Relaxed point defects in Ga2AlAs3 (I-4m2)

Each is one defect in a periodic cell, named by the atoms that it adds and removes. Nearby atoms may have rearranged, and its site needn't be the most stable one. Unless it was free, the lattice is the bulk crystal's, which may come from another functional.

One As vacancy (Al9As26Ga18, charge -3), loosely relaxed in r2SCAN+rVV10:
53
Lattice="-5.9976 -5.9976 -8.473 -5.9976 5.9976 -8.473 5.9976 -5.9976 -8.473" pbc="T T T"
As -5.998 -3.995 -21.178
Ga -2.02 -6.021 -19.78
As -4.023 -5.951 -18.329
As -4.027 -2.056 -18.313
As -7.97 -2.029 -18.33
Al -0.001 -11.991 -16.938
Al 0.001 -7.998 -16.94
Al 0 -3.999 -16.932
Al -7.936 -0.013 -16.93
Al -4.065 -0.028 -16.926
Al -7.357 -3.959 -16.826
Al -4.645 -4.027 -16.819
As -2.2 -4.004 -15.591
As -2.011 -7.985 -15.539
As -9.983 -0.009 -15.538
As -2.015 -0.009 -15.539
As -6.004 -0.116 -15.45
Ga -6.038 -2.542 -14.45
Ga -5.954 -5.46 -14.44
Ga -2.036 -5.96 -14.106
Ga -2.051 -2.039 -14.114
Ga -9.981 1.999 -14.113
Ga -2.014 2.001 -14.113
As -4.067 -2.022 -12.751
As -4.039 -5.982 -12.725
As 0.011 -5.968 -12.741
As -7.952 -2.019 -12.732
As -0.008 -2.02 -12.741
As -7.973 1.999 -12.709
As -4.022 1.998 -12.709
Ga -3.977 -7.979 -11.303
Ga 0.005 -7.957 -11.295
Ga 3.976 -7.976 -11.303
Ga -3.96 -3.994 -11.308
Ga 0 -3.994 -11.285
Ga 3.96 -4.003 -11.308
Ga -3.977 -0.028 -11.308
Ga -0.003 -0.032 -11.293
As -5.997 -3.997 -9.886
As -5.998 0.002 -9.881
As -5.998 3.998 -9.878
As -1.984 -3.981 -9.847
As 1.984 -4 -9.847
As -1.973 0.069 -9.844
Al -1.931 -1.955 -8.453
Al 1.939 -1.971 -8.457
As -3.982 -1.989 -7.067
As -3.799 2.001 -7.119
As 0.007 -1.876 -6.975
Ga 0 -3.997 -5.75
Ga -3.945 0.038 -5.64
Ga -3.961 3.96 -5.636
As -1.932 0.019 -4.272

One As vacancy (Al9As26Ga18, charge +1), loosely relaxed in r2SCAN+rVV10:
53
Lattice="-5.9976 -5.9976 -8.473 -5.9976 5.9976 -8.473 5.9976 -5.9976 -8.473" pbc="T T T"
Ga -7.691 -4.011 -22.529
Ga -4.301 -4.007 -22.53
As -3.968 -6.003 -18.339
As -8.033 -1.99 -18.333
As -3.959 -1.997 -18.333
Al -7.973 -3.996 -16.926
Al -4.021 -4.003 -16.926
As -1.991 -4.007 -15.569
As -1.957 -8.025 -15.534
As -5.997 -4.003 -15.516
As -10.034 0.015 -15.535
As -5.999 0.001 -15.524
As -1.96 0.012 -15.537
Ga -2.024 -6.008 -14.158
Ga -9.971 -2.003 -14.161
Ga -2.025 -2.005 -14.16
Ga -5.998 -1.997 -14.112
Ga -5.996 1.999 -14.11
As 0.001 -5.956 -12.769
As 0 -2.045 -12.772
As -3.991 -5.996 -12.717
As -8.003 -2.007 -12.72
As -3.993 -2.007 -12.72
As -8.118 1.995 -12.744
As -3.876 1.995 -12.741
Ga -7.988 -4.002 -11.313
Ga -4.007 -4.001 -11.312
Ga 0.001 -3.997 -11.282
Ga -7.995 0.005 -11.341
Ga -4.002 0.005 -11.342
Ga 0.001 -7.654 -11.086
Ga -0.001 -0.315 -11.119
As -5.998 -4.001 -9.904
As -2.006 -3.994 -9.894
As 2.007 -3.998 -9.893
As -5.998 0.009 -9.937
As -2.032 0.002 -9.867
As -5.996 3.979 -9.933
Al -5.996 -1.979 -8.522
Al -5.998 1.992 -8.517
Al -2.01 -5.952 -8.438
Al 2.007 -5.956 -8.437
Al -2.006 -2.036 -8.442
Al 2.01 -2.04 -8.439
As -4.037 -2.023 -7.06
As 0 -2.003 -7.053
As -4.006 1.993 -7.098
Ga -3.972 -0.006 -5.684
Ga 0.001 -0.01 -5.636
As -2.004 -0.001 -4.244
Ga -1.992 -2.014 -2.869
Ga 1.995 -2.012 -2.868
Al 0.001 -0.027 -0.05

One As vacancy (Al9As26Ga18, charge -1), loosely relaxed in r2SCAN+rVV10:
53
Lattice="-5.9976 -5.9976 -8.473 -5.9976 5.9976 -8.473 5.9976 -5.9976 -8.473" pbc="T T T"
As -5.997 -3.998 -21.143
Ga -5.986 -2.006 -19.701
As -4.004 -6.029 -18.305
As -7.982 -1.978 -18.287
As -4.034 -2.116 -18.22
Al -4.026 -0.008 -16.948
Al -4.218 -4.172 -16.684
Al -7.703 -3.815 -16.606
As -6.024 0.077 -15.556
As -1.986 -8.022 -15.54
As -2.021 -4.027 -15.485
As -10.01 0.024 -15.54
As -2.007 0.002 -15.544
Ga -5.831 -5.792 -14.613
Ga -6.201 -2.208 -14.601
Ga 1.988 -9.985 -14.106
Ga -1.958 -6.039 -14.076
Ga -2.048 -1.992 -14.104
Ga 1.951 -1.958 -14.071
Ga -5.997 1.997 -14.089
Ga -1.988 1.989 -14.104
As -4.142 -2.017 -12.856
As -4.016 -6.01 -12.779
As -7.991 -1.979 -12.766
As 0.044 -6.024 -12.672
As -0.055 -1.966 -12.671
As -8.007 2.005 -12.686
As -3.988 1.993 -12.685
Ga -7.983 -4.006 -11.398
Ga -4.018 -3.985 -11.404
Ga -3.992 -7.993 -11.295
Ga -0.005 -3.996 -11.307
Ga -7.993 -0.005 -11.296
Ga -3.988 -0.024 -11.3
Ga -0.024 0.01 -11.221
As -5.999 -3.995 -9.933
As 2.03 -4.049 -9.947
As -2.039 -3.94 -9.948
As -5.989 -0.006 -9.873
As -6 4.01 -9.874
As -1.964 0.142 -9.729
Al -6.005 -5.967 -8.483
Al -2.008 -5.906 -8.495
Al 2.007 -2.086 -8.491
Al -5.99 -2.024 -8.483
Al -1.975 -1.979 -8.481
Al -5.984 2.002 -8.482
As 0.021 -2.079 -7.085
As -3.993 -1.999 -7.069
As -3.957 2.03 -7.008
Ga -3.96 -0.003 -5.63
As -1.869 0.021 -4.376
Ga -2 -1.978 -2.831

One As vacancy (Al9As26Ga18, charge -2, atomic moments summing to 0.5 μB), loosely relaxed in r2SCAN+rVV10:
53
Lattice="-5.9976 -5.9976 -8.473 -5.9976 5.9976 -8.473 5.9976 -5.9976 -8.473" pbc="T T T"
Ga -3.985 -8.007 -22.573
Ga -3.999 -3.997 -22.587
As -5.998 -3.996 -21.163
Ga -2.016 -6.012 -19.771
As -4.027 -5.961 -18.3
As -4.038 -2.07 -18.275
As -7.967 -2.025 -18.303
Al -0.001 -3.996 -16.938
Al -4.041 -0.005 -16.942
Al -4.499 -4.054 -16.726
Al -7.503 -3.943 -16.733
As -2.145 -4.005 -15.552
As -2.004 -7.995 -15.541
As -9.992 0.001 -15.541
As -6.004 -0.015 -15.501
As -2.008 -0.002 -15.543
Ga -5.934 -5.645 -14.521
Ga -6.056 -2.361 -14.519
Ga -2.01 -5.986 -14.1
Ga -2.037 -2.016 -14.11
Ga -2 1.999 -14.114
As -4.039 -5.99 -12.755
As -7.953 -2.002 -12.757
As -4.079 -2.013 -12.782
As 0.016 -5.986 -12.715
As -0.014 -2.002 -12.715
As -7.996 2.001 -12.696
As -4 1.996 -12.696
Ga -3.983 -7.985 -11.3
Ga 0.005 -7.975 -11.272
Ga 3.981 -7.979 -11.3
Ga -3.987 -3.991 -11.346
Ga 0 -3.994 -11.292
Ga -3.98 -0.023 -11.3
Ga -0.004 -0.017 -11.268
As -5.998 -3.994 -9.902
As -2.007 -3.979 -9.892
As 2.008 -4.006 -9.893
As -5.997 0.004 -9.879
As -5.998 4.001 -9.878
As -1.963 0.079 -9.805
Al -5.999 -5.984 -8.475
Al -1.966 -5.978 -8.472
Al -5.996 -2.004 -8.473
Al -1.955 -1.983 -8.468
Al 1.965 -2.009 -8.472
As -3.988 -1.995 -7.069
As -3.853 2.007 -7.08
As 0.007 -1.987 -7.024
Ga 0 -4.003 -5.673
Ga -3.959 0.02 -5.637
As -1.918 0.018 -4.309
Ga -2.01 1.999 -2.874

One As vacancy (Al9As26Ga18, charge -4, atomic moments summing to 0.5 μB), relaxed in r2SCAN+rVV10:
53
Lattice="-5.9976 -5.9976 -8.473 -5.9976 5.9976 -8.473 5.9976 -5.9976 -8.473" pbc="T T T"
As -5.998 -3.994 -21.163
Ga -2.044 -6.047 -19.789
Ga -5.996 -1.979 -19.716
As -4.014 -5.91 -18.286
As -7.981 -2.07 -18.292
As -4.013 -2.077 -18.287
Al 0 -3.999 -16.941
Al -7.939 -0.026 -16.933
Al -4.056 -0.029 -16.932
Al -7.419 -3.981 -16.678
Al -4.581 -4 -16.674
As -2.106 -3.999 -15.593
As -2.003 -7.981 -15.538
As -5.998 -0.125 -15.462
As -9.991 -0.015 -15.539
As -2.003 -0.014 -15.539
Ga -5.982 -5.382 -14.575
Ga -6.012 -2.63 -14.592
Ga -2.022 -5.951 -14.098
Ga -2.027 -2.045 -14.099
Ga -9.985 1.998 -14.114
Ga -2.011 1.999 -14.115
As -4.06 -5.979 -12.772
As -7.929 -2.02 -12.778
As -4.071 -2.019 -12.782
As 0.002 -5.989 -12.699
As -0.002 -1.995 -12.699
As -7.976 1.996 -12.711
As -4.018 1.998 -12.711
Ga -3.957 -7.954 -11.315
Ga 3.959 -7.957 -11.314
Ga -3.957 -3.995 -11.345
Ga 0.001 -3.992 -11.27
Ga 3.957 -3.999 -11.345
Ga -3.957 -0.048 -11.315
Ga 0 -0.01 -11.239
As -5.997 -3.996 -9.91
As -6 -0.002 -9.906
As -5.996 4.001 -9.903
As -1.997 -3.988 -9.846
As 1.998 -3.991 -9.845
As -1.985 0.092 -9.812
Al -5.997 -5.993 -8.485
Al -5.997 -2 -8.484
Al -1.941 -1.955 -8.456
Al 1.941 -1.958 -8.456
As -3.994 -1.985 -7.064
As -3.892 1.999 -7.12
As 0 -1.874 -6.982
Ga 0 -4.002 -5.751
Ga -3.97 0.046 -5.626
Ga -3.974 3.952 -5.624
As -1.931 0.017 -4.302

One Ga vacancy (Al9As27Ga17, charge -3), relaxed in r2SCAN+rVV10:
53
Lattice="-5.9976 -5.9976 -8.473 -5.9976 5.9976 -8.473 5.9976 -5.9976 -8.473" pbc="T T T"
Ga -7.885 -4.014 -22.516
Ga -4.105 -4.014 -22.516
As -5.993 -4.322 -21.012
Ga -5.995 -2.144 -19.889
Ga -2.013 -9.969 -19.778
Ga -2.01 -2.026 -19.78
Ga -2.05 -5.998 -19.68
As -4.123 -5.996 -18.47
As -7.977 -2.036 -18.369
As -4.015 -2.03 -18.369
Al -3.96 -7.896 -16.997
Al -3.957 -4.096 -16.997
Al -0.002 -7.986 -16.909
Al 0.002 -4.005 -16.907
Al 0 0.001 -16.926
As -5.997 -4.014 -15.587
As -5.997 -0.007 -15.567
As -2.006 -8.027 -15.508
As -2.003 -3.968 -15.506
As -9.981 -0.004 -15.534
As -2.014 -0.003 -15.534
Ga -1.964 -5.998 -14.12
Ga 1.964 -5.997 -14.12
Ga -6 -2.024 -14.137
Ga -1.888 -1.986 -14.037
Ga 1.884 -1.986 -14.037
As -3.996 -6.001 -12.708
As 0 -5.995 -12.656
As -8.006 -1.967 -12.718
As -3.993 -1.971 -12.718
As -8.002 1.967 -12.719
As -3.988 1.962 -12.718
As -0.004 -1.666 -12.525
Ga -0.003 -3.852 -11.411
Ga -3.987 -3.976 -11.305
Ga -3.984 3.967 -11.307
Ga -3.947 -0.006 -11.207
As -1.874 -0.01 -9.997
As -5.999 -3.99 -9.878
As -1.983 -3.971 -9.893
As 1.98 -3.965 -9.894
As -5.997 0.002 -9.865
As -5.996 3.993 -9.88
Al -2.01 -6.004 -8.517
Al 2.01 -5.998 -8.517
Al -2.041 -1.906 -8.521
Al -2.037 1.895 -8.526
As 0 -1.995 -7.112
As -3.995 -2.03 -7.034
As -3.991 2.03 -7.035
Ga 0.003 -3.987 -5.664
Ga 0 -0.005 -5.67
As -2.002 0 -4.235

One Ga vacancy (Al9As27Ga17, charge -2, atomic moments summing to 0.6 μB), relaxed in r2SCAN+rVV10:
53
Lattice="-5.9976 -5.9976 -8.473 -5.9976 5.9976 -8.473 5.9976 -5.9976 -8.473" pbc="T T T"
Ga -7.87 -4.011 -22.526
Ga -4.121 -4.014 -22.525
As -5.996 -4.322 -20.987
Ga -5.996 -2.133 -19.896
Ga -2.011 -9.982 -19.776
Ga -2.042 -5.999 -19.766
Ga -2.01 -2.016 -19.777
As -4.05 -5.997 -18.392
As -7.974 -2.016 -18.377
As -4.019 -2.01 -18.377
Al -3.969 -7.961 -16.972
Al -3.971 -4.032 -16.972
Al 0 -7.994 -16.93
Al 0 -3.997 -16.928
Al 0 0.001 -16.926
As -5.998 -4.006 -15.565
As -5.997 -0.007 -15.561
As -1.99 -8.021 -15.512
As -1.991 -3.972 -15.51
As -9.987 -0.004 -15.527
As -2.008 -0.002 -15.527
Ga -1.961 -5.997 -14.123
Ga 1.961 -5.998 -14.124
Ga -5.999 -2.013 -14.134
Ga -1.875 -1.985 -14.045
Ga 1.871 -1.987 -14.046
As -3.989 -6.001 -12.714
As 0 -5.995 -12.662
As -8.016 -1.991 -12.73
As -3.981 -1.995 -12.73
As -8.015 1.989 -12.731
As -3.977 1.986 -12.732
As -0.002 -1.666 -12.501
Ga -0.001 -3.863 -11.418
Ga -3.988 -3.988 -11.302
Ga -3.954 -0.004 -11.295
Ga -3.986 3.979 -11.304
As -5.998 -3.998 -9.884
As -1.979 -3.991 -9.901
As 1.978 -3.986 -9.901
As -5.997 0.003 -9.886
As -1.947 -0.007 -9.919
As -5.997 4 -9.886
Al -2.012 -6.004 -8.505
Al 2.012 -5.998 -8.505
Al -2.026 -1.97 -8.498
Al -2.029 1.96 -8.5
As 0.001 -2.003 -7.091
As -4.006 -2.025 -7.038
As -4.006 2.025 -7.038
Ga 0.001 -3.998 -5.661
Ga 0 -0.005 -5.659
As -2.008 -0.001 -4.241

One Al vacancy (Al8As27Ga18, charge -3), relaxed in r2SCAN+rVV10:
53
Lattice="-5.9976 -5.9976 -8.473 -5.9976 5.9976 -8.473 5.9976 -5.9976 -8.473" pbc="T T T"
As -5.995 -4.012 -21.237
Ga -5.998 -2.025 -19.794
As -3.995 -5.998 -18.361
As -8.001 -1.972 -18.365
As -3.995 -1.978 -18.366
Al -8.006 -3.975 -16.952
Al -3.988 -3.98 -16.951
Al -8.05 0.005 -16.869
Al -3.94 -0.003 -16.869
As -10.148 -0.001 -15.686
As -1.842 -0.012 -15.686
As -1.978 -8.032 -15.553
As -1.982 -3.977 -15.55
As -5.997 -3.994 -15.53
As -5.995 0.001 -15.535
Ga -2.011 -6.006 -14.158
Ga -9.956 -1.889 -14.188
Ga -2.034 -1.896 -14.187
Ga -9.956 1.887 -14.188
Ga -2.033 1.879 -14.191
Ga -5.995 -5.999 -14.086
Ga -5.996 -1.983 -14.085
Ga -5.994 1.984 -14.081
As 0.003 -1.992 -12.764
As -3.983 -5.997 -12.685
As 0.002 -6.001 -12.733
As -8.003 -2.022 -12.687
As -3.988 -2.02 -12.686
As -8.003 2.026 -12.684
As -3.985 2.027 -12.685
Ga 0.006 -3.98 -11.321
Ga -7.961 0.001 -11.305
Ga -4.03 0.003 -11.305
Ga 0.003 -0.003 -11.334
Ga -7.885 -3.997 -11.222
Ga -4.099 -3.995 -11.224
Ga -7.888 3.998 -11.216
Ga -4.108 4 -11.215
As -1.999 -4.017 -9.894
As 2.009 -4.023 -9.893
As -1.997 0.004 -9.888
As -5.995 0.006 -9.839
As -5.99 -4.256 -9.73
As -6 4.274 -9.716
Al -5.992 -2.114 -8.57
Al -5.997 2.122 -8.566
Al -2.005 -2.015 -8.479
Al 2.013 -2.02 -8.479
As -4.011 -2.028 -7.079
As 0.004 -2.005 -7.058
As -4.014 2.026 -7.078
Ga -3.981 -0.002 -5.684
As -2.009 0 -4.213

One Al vacancy (Al8As27Ga18, charge -2, atomic moments summing to 0.6 μB), relaxed in r2SCAN+rVV10:
53
Lattice="-5.9976 -5.9976 -8.473 -5.9976 5.9976 -8.473 5.9976 -5.9976 -8.473" pbc="T T T"
As -5.996 -4.001 -21.213
As -3.989 -5.997 -18.367
As -8.011 -1.993 -18.377
As -3.982 -1.995 -18.378
Al -3.985 -8.008 -16.951
Al -8.005 -3.985 -16.95
Al -3.987 -3.988 -16.95
As -1.975 -8.016 -15.557
As -1.977 -3.992 -15.554
As -10.097 -0.004 -15.609
As -1.893 -0.008 -15.609
As -5.996 -4.001 -15.537
As -5.995 0.002 -15.549
Ga -9.97 -1.945 -14.162
Ga -2.016 -1.95 -14.162
Ga -9.972 1.941 -14.163
Ga -2.021 1.937 -14.163
Ga -5.995 -5.998 -14.089
Ga -2.014 -6.005 -14.148
Ga -5.994 -1.99 -14.109
Ga -5.996 1.991 -14.106
As -3.989 -5.998 -12.682
As 0.003 -6.001 -12.731
As -7.989 -2.016 -12.693
As -3.999 -2.017 -12.693
As 0.004 -2.003 -12.737
As -7.991 2.023 -12.691
As -4 2.023 -12.692
Ga 0 -8.008 -11.317
Ga 0.005 -3.996 -11.316
Ga -7.96 0.002 -11.31
Ga -4.03 0.002 -11.31
Ga 0.002 -0.002 -11.322
Ga -7.873 -3.996 -11.232
Ga -4.113 -3.997 -11.231
Ga -7.874 4.001 -11.225
Ga -4.119 3.999 -11.226
As -2.011 -4.001 -9.905
As 2.019 -4.003 -9.906
As -2.003 0.002 -9.893
As -5.995 0.006 -9.847
As -5.994 -4.264 -9.708
As -5.996 4.281 -9.696
Al -5.994 -2.108 -8.578
Al -5.996 2.117 -8.574
Al -2.052 -5.996 -8.472
Al 2.057 -5.998 -8.472
Al -2.006 -2.008 -8.477
As -4.017 -2.014 -7.084
As 0.003 -1.997 -7.065
As -4.017 2.011 -7.082
Ga -3.979 -0.003 -5.676
As -2.003 0.001 -4.209

One interstitial As atom (Al9As28Ga18, charge +1), loosely relaxed in r2SCAN+rVV10:
55
Lattice="-5.9976 -5.9976 -8.473 -5.9976 5.9976 -8.473 5.9976 -5.9976 -8.473" pbc="T T T"
As -6.385 -4.177 -20.98
Ga -6.03 -2.026 -19.78
Ga -2.019 -6.061 -19.716
As -4.047 -2.055 -18.364
As -4.003 -6.048 -18.313
As -8.025 -1.925 -18.313
Al -4.029 -4.03 -16.923
Al -0.047 -4.01 -16.914
Al -7.999 -3.941 -16.922
Al -4.096 -0.067 -16.942
Al 0.041 -8.058 -16.839
Al -0.09 0.01 -16.836
As -6.015 -3.991 -15.507
As -2.04 -4.048 -15.507
As -9.98 -0.079 -15.496
As -2.151 -0.068 -15.499
As -6.036 0.012 -15.475
As -1.987 -8.075 -15.435
As 0.451 -10.232 -14.723
Ga -5.986 -5.979 -14.082
Ga -2.028 -6.035 -14.083
Ga -2.076 -2.053 -14.09
Ga -6.023 -2.004 -14.082
Ga -6.03 2.021 -14.075
Ga 1.993 -2.042 -14.014
Ga -2.328 1.899 -14.022
As -4.008 -5.988 -12.652
As 0.01 -6.05 -12.729
As -0.044 -2.079 -12.704
As -4.043 -2 -12.652
As -8 -2.039 -12.648
As -7.937 2.012 -12.585
As -4.184 2.025 -12.558
Ga 0.019 -4.07 -11.293
Ga -4.01 -3.991 -11.255
Ga 3.982 -7.945 -11.236
Ga 4.006 -4.019 -11.217
Ga 0.016 -0.172 -11.236
Ga -4.054 -0.022 -11.231
Ga -4.06 4.055 -11.2
As -1.975 -3.924 -9.892
As -1.982 0.108 -9.925
As -5.987 -4.021 -9.817
As 1.988 -4.041 -9.844
As -6.04 -0.05 -9.8
As -6.054 4.026 -9.79
Al -1.792 -1.863 -8.587
Al -1.959 -5.883 -8.465
Al 2.05 -2.049 -8.424
As -3.763 -1.652 -7.294
As -4.019 2.058 -7.065
As 0.061 -1.983 -7.02
Ga -3.336 -3.574 -5.947
Ga -3.955 0.099 -5.603
As -1.981 0.019 -4.192

One interstitial As atom (Al9As28Ga18, charge +3), relaxed in r2SCAN+rVV10:
55
Lattice="-5.9976 -5.9976 -8.473 -5.9976 5.9976 -8.473 5.9976 -5.9976 -8.473" pbc="T T T"
As -5.913 -4.009 -21.219
Ga -5.868 -6.121 -19.787
As -7.983 -4.01 -19.828
As -3.957 -6.01 -18.337
As -7.99 -1.969 -18.328
As -3.953 -2.014 -18.334
Al -3.989 -4.014 -16.942
Al -0.01 -4.011 -16.941
As -1.995 -7.968 -15.565
As -1.995 -0.066 -15.565
As -5.968 -4.014 -15.525
As -2 -4.017 -15.542
As -5.976 -0.051 -15.538
As -10.006 -0.048 -15.541
Ga -1.998 -6 -14.129
Ga -9.968 -2.025 -14.102
Ga -6.018 -2.03 -14.102
Ga -1.999 -2.034 -14.129
As -3.997 -5.973 -12.738
As 0.005 -5.969 -12.742
As -3.998 -2.052 -12.739
As 0.004 -2.053 -12.742
As -7.993 -2.029 -12.698
As -7.991 1.988 -12.669
As -4.068 1.984 -12.74
Ga 0.137 -7.9 -11.315
Ga -4.023 -4.012 -11.292
Ga 0.035 -4.011 -11.292
Ga 4.004 -4.011 -11.284
Ga -4.119 -0.122 -11.307
Ga -7.994 -0.046 -11.308
As -5.997 -4.009 -9.884
As -1.994 -4.007 -9.926
As 2.009 -4.013 -9.885
As -6.036 -0.01 -9.863
As -2.001 -0.046 -9.851
As -6.034 3.986 -9.861
Al -5.997 -5.995 -8.489
Al 2.007 -5.999 -8.489
Al -5.998 -2.023 -8.491
Al 2.009 -2.026 -8.492
Al -1.992 -5.898 -8.398
Al -1.989 -2.118 -8.395
Al -1.999 1.993 -8.343
As -4.008 -1.97 -7.071
As 0.024 -1.976 -7.065
As -4.027 1.99 -7.052
Ga -3.816 -4.005 -5.772
Ga -0.162 -4.011 -5.763
Ga 4 -4.017 -5.82
Ga -3.971 0.006 -5.63
Ga -0.021 0.002 -5.627
As -1.996 0.006 -4.224
Ga -1.995 -1.977 -2.834
Ga 1.876 -1.908 -2.837

One interstitial As atom (Al9As28Ga18, charge -1), loosely relaxed in r2SCAN+rVV10:
55
Lattice="-5.9976 -5.9976 -8.473 -5.9976 5.9976 -8.473 5.9976 -5.9976 -8.473" pbc="T T T"
Ga -7.971 -4.004 -22.545
As -5.946 -4.054 -21.23
Ga -5.948 -6.001 -19.746
Ga -9.957 -1.997 -19.717
As -7.999 -1.997 -18.351
As -3.962 -5.98 -18.324
As -5.239 -1.996 -17.891
As -2.683 -2.001 -17.891
Al -3.967 -3.945 -16.962
Al -3.957 -0.054 -16.96
Al -3.96 -7.996 -16.908
Al -7.908 -3.975 -16.92
Al -0.021 -3.972 -16.918
Al -7.902 -0.022 -16.918
Al -0.015 -0.021 -16.915
As -9.955 -0.03 -15.568
As -1.967 -7.996 -15.491
As -5.933 -4.05 -15.462
As -1.998 -4.047 -15.462
As -5.927 0.047 -15.458
As -1.991 0.052 -15.458
Ga -5.95 -5.992 -14.073
Ga -1.974 -5.99 -14.071
Ga -9.96 -2.003 -14.107
Ga -5.952 -2.002 -14.096
Ga -1.97 -1.999 -14.097
Ga -5.948 1.991 -14.071
As 0.054 -5.945 -12.757
As -7.976 1.946 -12.754
As -3.962 -6.021 -12.661
As -7.962 -1.999 -12.69
As -3.961 -2 -12.656
As 0.037 -2.002 -12.689
As -3.961 2.025 -12.659
Ga -0.078 -8.001 -11.553
Ga -7.971 -3.996 -11.27
Ga -3.961 -4.014 -11.269
Ga 0.051 -4 -11.271
Ga -7.972 -0.003 -11.272
Ga -3.963 0.014 -11.27
As -5.973 -4.011 -9.857
As -1.947 -4.012 -9.859
As -5.975 0.017 -9.858
As -1.949 0.016 -9.861
As -5.916 4.001 -9.877
As 2.038 -4.015 -9.849
Al -5.988 -1.997 -8.463
Al -1.934 -1.998 -8.464
As -3.961 -2.001 -7.086
As -3.963 2.024 -7.097
As 0.043 -2.001 -7.019
Ga -3.96 -4.029 -5.708
Ga -3.961 0.026 -5.709
As -1.976 0.056 -4.283
Ga -1.842 -1.997 -3.077

One interstitial As atom (Al9As28Ga18, charge -3), loosely relaxed in r2SCAN+rVV10:
55
Lattice="-5.9976 -5.9976 -8.473 -5.9976 5.9976 -8.473 5.9976 -5.9976 -8.473" pbc="T T T"
Ga -4.029 -3.988 -22.562
As -6.026 -3.974 -21.137
Ga -2.035 -5.982 -19.736
Ga -1.986 -2.019 -19.615
As -8.026 -1.972 -18.368
As -4.029 -5.98 -18.303
As -4.076 -2.041 -18.284
Al -0.052 -8.019 -16.921
Al -8.014 -3.951 -16.944
Al -0.075 -0.105 -16.913
Al -8.027 0.004 -16.923
Al -3.995 -0.03 -16.873
Al -3.945 -4.05 -16.756
Al 0.064 -4.429 -16.674
As -1.753 -2.992 -16.506
As -2.026 -8.027 -15.531
As -6.082 -3.965 -15.52
As -10.033 -0.007 -15.508
As -6.036 0.013 -15.49
As -2.027 0.01 -15.404
Ga -1.016 -5.845 -14.906
As -2.974 -4.562 -14.496
Ga -2.066 -2.203 -14.129
Ga -6.039 -1.995 -14.056
Ga 1.975 -2.012 -14.085
Ga -6.011 2.027 -14.076
Ga 2.046 -6.004 -13.992
As 0.013 -6.016 -12.683
As -4.041 -5.945 -12.709
As -0.045 -2.047 -12.697
As -8.027 2.026 -12.66
As -4.002 2.055 -12.673
As -8.041 -2.005 -12.643
As -4.049 -1.948 -12.637
Ga -0.004 -7.954 -11.255
Ga -4.035 -7.888 -11.307
Ga -4.111 -4.002 -11.263
Ga -0.02 -4.037 -11.272
Ga -4.022 0.034 -11.308
Ga -0.019 -0.014 -11.292
Ga 3.962 -4.008 -11.211
As -2.051 -3.989 -9.866
As -5.993 -0.08 -9.942
As -2.024 0.022 -9.869
As -6.04 -4.047 -9.793
As 1.945 -4.006 -9.805
As -5.924 3.885 -9.831
Al -2.03 -1.987 -8.448
Al 1.98 -1.988 -8.421
As -4.024 -1.975 -7.028
As -0.041 -1.956 -7.02
As -3.896 1.973 -6.984
Ga 3.973 -3.976 -5.622
Ga -0.06 0.059 -5.558
As -1.996 -0.035 -4.114

One interstitial As atom (Al9As28Ga18, charge +2, atomic moments summing to 0.5 μB), relaxed in r2SCAN+rVV10:
55
Lattice="-5.9976 -5.9976 -8.473 -5.9976 5.9976 -8.473 5.9976 -5.9976 -8.473" pbc="T T T"
As -5.823 -3.958 -21.215
Ga -5.836 -6.105 -19.749
As -7.993 -2.02 -18.368
As -3.928 -5.974 -18.301
As -3.97 -1.992 -18.344
Al -7.992 -0.036 -16.958
Al -7.993 -3.978 -16.875
Al -3.983 -3.963 -16.912
Al -0.007 -3.963 -16.909
As -1.995 -7.923 -15.557
As -6 -0.052 -15.562
As -9.984 -0.049 -15.562
As -1.996 -0.047 -15.559
As -5.981 -3.997 -15.521
As -1.996 -3.974 -15.503
Ga -1.994 -9.984 -14.318
Ga -1.996 -5.965 -14.089
Ga -9.973 -2.009 -14.102
Ga -6.009 -2.012 -14.103
Ga -1.994 -1.987 -14.082
As -4.007 -5.987 -12.717
As 0.015 -5.986 -12.718
As -7.991 -2.003 -12.692
As -4.004 -2.034 -12.709
As 0.016 -2.032 -12.708
As -7.991 2.011 -12.686
As -4.167 2.04 -12.738
As -1.998 1.51 -11.706
Ga -4.047 -7.937 -11.276
Ga 0.055 -7.938 -11.278
Ga -7.991 -3.997 -11.288
Ga -4.011 -4.018 -11.285
Ga 0.023 -4.017 -11.285
Ga -4.149 -0.11 -11.275
Ga -7.99 -0.014 -11.305
As -1.994 -4.052 -9.91
As -5.999 -3.995 -9.877
As 2.011 -3.996 -9.879
As -6.019 4.006 -9.868
As -1.995 -0.068 -9.753
As -6.056 0.024 -9.825
Al -5.991 -5.989 -8.481
Al 2 -5.99 -8.483
Al -5.994 -2.009 -8.481
Al 2.005 -2.009 -8.482
Al -1.995 -2.154 -8.421
As -3.998 -1.97 -7.072
As 0.009 -1.971 -7.073
As -4.006 2.003 -7.047
Ga -3.816 -4.019 -5.789
Ga -0.173 -4.021 -5.791
Ga -3.979 0.013 -5.632
Ga -0.013 0.012 -5.632
As -1.996 0.014 -4.227
Ga -1.995 -1.967 -2.823
